Relaxed crystal structures

ZnPd2SiO5 (P4/nmm), relaxed in r2SCAN:
{"group": "P4/nmm", "origin": 2, "cell": {"a": 6.495, "c": 4.843}, "sites": [["Zn", "2c", 0.25, 0.25, 0.467], ["Pd", "4d", 0, 0, 0], ["Si", "2b", 0.75, 0.25, 0.5], ["O", "2c", 0.25, 0.25, 0.8676], ["O", "8i", 0.25, 0.5466, 0.3039]]}

ZnPd2SiO5 (I-42d), relaxed in r2SCAN:
{"group": "I-42d", "cell": {"a": 4.42, "c": 44.963}, "sites": [["Zn", "4a", 0, 0, 0], ["Zn", "4b", 0, 0, 0.5], ["Si", "8c", 0.5, 0, 0.0466], ["Pd", "8c", 0, 0, 0.0963], ["Pd", "8c", 0.5, 0.5, 0.0958], ["O", "8d", 0.2598, 0.25, 0.125], ["O", "16e", 0.2911, 0.7905, 0.0251], ["O", "16e", 0.2783, 0.2185, 0.0667]]}

ZnPd2SiO5 (P2221), relaxed in r2SCAN:
{"group": "P222_1", "cell": {"a": 45.35, "b": 4.469, "c": 4.362}, "sites": [["O", "2c", 0, 0.8289, 0.25], ["Si", "2a", 0.0209, 0, 0.5], ["O", "4e", 0.0424, 0.2198, 0.3048], ["Zn", "2a", 0.0656, 0, 0], ["Zn", "2b", 0.0691, 0.5, 0.5], ["O", "4e", 0.0922, 0.2802, 0.8047], ["Si", "2b", 0.1138, 0.5, 0], ["O", "4e", 0.1345, 0.328, 0.2507], ["Si", "2b", 0.1554, 0.5, 0.5], ["O", "4e", 0.177, 0.7159, 0.3003], ["Zn", "2b", 0.2014, 0.5, 0], ["Zn", "2a", 0.2026, 0, 0.5], ["O", "4e", 0.2269, 0.2119, 0.2064], ["Si", "2a", 0.2483, 0, 0], ["O", "4e", 0.2682, 0.7815, 0.222], ["Pd", "2a", 0.2975, 0, 0.5], ["Pd", "2b", 0.2972, 0.5, 0], ["O", "4e", 0.3261, 0.7542, 0.244], ["Pd", "2a", 0.3553, 0, 0], ["Pd", "2b", 0.3548, 0.5, 0.5], ["O", "4e", 0.3841, 0.7485, 0.2511], ["Pd", "2a", 0.413, 0, 0.5], ["Pd", "2b", 0.4131, 0.5, 0], ["O", "4e", 0.442, 0.7498, 0.2504], ["Pd", "2a", 0.471, 0, 0], ["Pd", "2b", 0.471, 0.5, 0.5], ["O", "2d", 0.5, 0.7502, 0.25]]}

ZnPd2SiO5 (P2221), relaxed in r2SCAN:
{"group": "P222_1", "cell": {"a": 45.396, "b": 4.451, "c": 4.417}, "sites": [["O", "2c", 0, 0.847, 0.25], ["Si", "2a", 0.0212, 0, 0.5], ["O", "4e", 0.0422, 0.2503, 0.3457], ["Si", "2b", 0.0632, 0.5, 0.5], ["O", "4e", 0.0836, 0.6623, 0.246], ["Si", "2b", 0.105, 0.5, 0], ["O", "4e", 0.1266, 0.2829, 0.197], ["Zn", "2a", 0.1525, 0, 0], ["Zn", "2b", 0.1502, 0.5, 0.5], ["O", "4e", 0.1761, 0.7868, 0.2956], ["Si", "2a", 0.1975, 0, 0.5], ["O", "4e", 0.2186, 0.2091, 0.2872], ["Zn", "2a", 0.2439, 0, 0], ["Zn", "2b", 0.2432, 0.5, 0.5], ["O", "4e", 0.2689, 0.744, 0.2465], ["Pd", "2a", 0.2981, 0, 0.5], ["Pd", "2b", 0.2985, 0.5, 0], ["O", "4e", 0.3269, 0.7511, 0.2515], ["Pd", "2a", 0.3557, 0, 0], ["Pd", "2b", 0.3557, 0.5, 0.5], ["O", "4e", 0.3846, 0.7504, 0.2503], ["Pd", "2a", 0.4135, 0, 0.5], ["Pd", "2b", 0.4134, 0.5, 0], ["O", "4e", 0.4423, 0.7499, 0.2499], ["Pd", "2a", 0.4712, 0, 0], ["Pd", "2b", 0.4712, 0.5, 0.5], ["O", "2d", 0.5, 0.75, 0.25]]}

ZnPd2SiO5 (P2/m), relaxed in r2SCAN:
{"group": "P2/m", "cell": {"a": 6.079, "b": 12.448, "c": 5.871, "beta": 92.6}, "sites": [["O", "2m", 0.003, 0, 0.2515], ["O", "2m", 0.49, 0, 0.2514], ["Pd", "2m", 0.2507, 0, 0.5019], ["Pd", "2i", 0, 0.1162, 0], ["Pd", "2j", 0.5, 0.1159, 0], ["O", "4o", 0.039, 0.2303, 0.2513], ["O", "4o", 0.4741, 0.2325, 0.2371], ["Si", "4o", 0.2549, 0.3086, 0.2349], ["Zn", "4o", 0.7594, 0.3035, 0.2683], ["O", "4o", 0.2383, 0.3861, 0.0121], ["O", "4o", 0.2652, 0.3856, 0.459], ["Pd", "1b", 0, 0.5, 0], ["Pd", "1h", 0.5, 0.5, 0.5]]}

ZnPd2SiO5 (I41/a), relaxed in r2SCAN:
{"group": "I4_1/a", "origin": 1, "cell": {"a": 5.997, "c": 27.364}, "sites": [["Si", "4a", 0, 0, 0], ["Si", "4b", 0, 0, 0.5], ["Zn", "8e", 0, 0, 0.2512], ["O", "8e", 0, 0, 0.1243], ["Pd", "16f", 0.1493, 0.2523, 0.0833], ["O", "16f", 0.2205, 0.0098, 0.0353], ["O", "16f", 0.2798, 0.4824, 0.0352]]}

ZnPd2SiO5 (P2221), no spin, relaxed in r2SCAN:
{"group": "P222_1", "cell": {"a": 45.485, "b": 4.418, "c": 4.411}, "sites": [["O", "2c", 0, 0.8287, 0.25], ["Si", "2a", 0.0207, 0, 0.5], ["O", "4e", 0.0422, 0.2218, 0.3063], ["Zn", "2a", 0.0646, 0, 0], ["Zn", "2b", 0.0694, 0.5, 0.5], ["O", "4e", 0.0918, 0.2782, 0.8067], ["Si", "2b", 0.1134, 0.5, 0], ["O", "4e", 0.1346, 0.3357, 0.247], ["Si", "2b", 0.155, 0.5, 0.5], ["O", "4e", 0.1754, 0.7537, 0.3346], ["Si", "2a", 0.1966, 0, 0.5], ["O", "4e", 0.218, 0.1992, 0.2798], ["Zn", "2a", 0.2445, 0, 0], ["Zn", "2b", 0.2417, 0.5, 0.5], ["O", "4e", 0.2685, 0.7398, 0.2503], ["Pd", "2a", 0.2977, 0, 0.5], ["Pd", "2b", 0.2982, 0.5, 0], ["O", "4e", 0.3266, 0.7505, 0.2521], ["Pd", "2a", 0.3554, 0, 0], ["Pd", "2b", 0.3555, 0.5, 0.5], ["O", "4e", 0.3844, 0.7506, 0.2501], ["Pd", "2a", 0.4133, 0, 0.5], ["Pd", "2b", 0.4133, 0.5, 0], ["O", "4e", 0.4422, 0.75, 0.2499], ["Pd", "2a", 0.4711, 0, 0], ["Pd", "2b", 0.4711, 0.5, 0.5], ["O", "2d", 0.5, 0.7499, 0.25]]}

ZnPd2SiO5 (P2/c), relaxed in r2SCAN:
{"group": "P2/c", "cell": {"a": 20.141, "b": 8.503, "c": 5.382, "beta": 93.88}, "sites": [["Zn", "4g", 0.2617, 0.1049, 0.064], ["Zn", "4g", 0.2629, 0.3934, 0.5689], ["Pd", "4g", 0.0542, 0.1246, 0.0144], ["Pd", "4g", 0.0542, 0.3755, 0.513], ["Pd", "4g", 0.1618, 0.1285, 0.542], ["Pd", "4g", 0.1619, 0.3717, 0.0399], ["Si", "4g", 0.3949, 0.0662, 0.3789], ["Si", "4g", 0.3958, 0.4358, 0.3479], ["O", "2e", 0, 0.2501, 0.25], ["O", "2e", 0, 0.75, 0.25], ["O", "4g", 0.1085, 0.0005, 0.2792], ["O", "4g", 0.1085, 0.4995, 0.2757], ["O", "4g", 0.2137, 0.2501, 0.3042], ["O", "4g", 0.2169, 0.2501, 0.8048], ["O", "4g", 0.3165, 0.0187, 0.3449], ["O", "4g", 0.3172, 0.481, 0.3146], ["O", "4g", 0.4025, 0.2527, 0.4228], ["O", "4g", 0.4289, 0.0218, 0.1226], ["O", "4g", 0.4297, 0.4693, 0.0881]]}
